Relaxed structures: Fm-3m Au(100) on P6/mmm YSi2(10-10)

2 cells of Au(100) on 1 of YSi2(10-10), with [010] along [0001]; the film is strained by −1.1% and −3.3% in the plane and +3.4% along its normal. The learned potential PET-MAD placed the film on the substrate, for up to three pairs of terminations. DFT then relaxed up to 6 Å on each side of the interface, with the rest of the substrate held and the rest of the film rigid, and the same atoms of each slab alone.

The interface (Au12Si8Y4), relaxed in r2SCAN+rVV10:
24
Lattice="3.9753 0 0 0 4.0667 0 0 0 38.4" pbc="T T F"
Si 1.988 4.065 6.739
Y 0.001 2.034 7.823
Si 1.989 4.065 9.016
Si 1.989 2.03 10.217
Y 3.974 4.066 11.419
Si 1.988 2.033 12.533
Si 1.988 0 13.707
Y 0 2.034 14.793
Si 1.988 0.003 16.014
Si 1.987 2.036 17.181
Y 0 0.004 18.23
Si 1.988 2.038 19.449
Au 1.988 0.004 20.897
Au 0 2.038 20.895
Au 0.002 0.006 23.108
Au 1.989 2.039 23.118
Au 1.991 0.009 25.282
Au 0.003 2.043 25.273
Au 0.003 0.009 27.438
Au 1.991 2.043 27.438
Au 1.987 0.001 29.579
Au 3.975 2.034 29.579
Au 0 0.001 31.709
Au 1.988 2.034 31.709

The strained slab of Fm-3m Au(100) alone (Au12), relaxed in r2SCAN+rVV10:
12
Lattice="3.9753 0 0 0 4.0667 0 0 0 24" pbc="T T F"
Au 1.996 0.013 6.698
Au 0.008 2.046 6.698
Au 0.007 0.013 8.799
Au 1.994 2.047 8.798
Au 1.995 0.014 10.938
Au 0.007 2.047 10.938
Au 0.006 0.014 13.06
Au 1.994 2.047 13.06
Au 1.99 0.005 15.201
Au 0.002 2.039 15.201
Au 0.003 0.006 17.331
Au 1.991 2.039 17.331
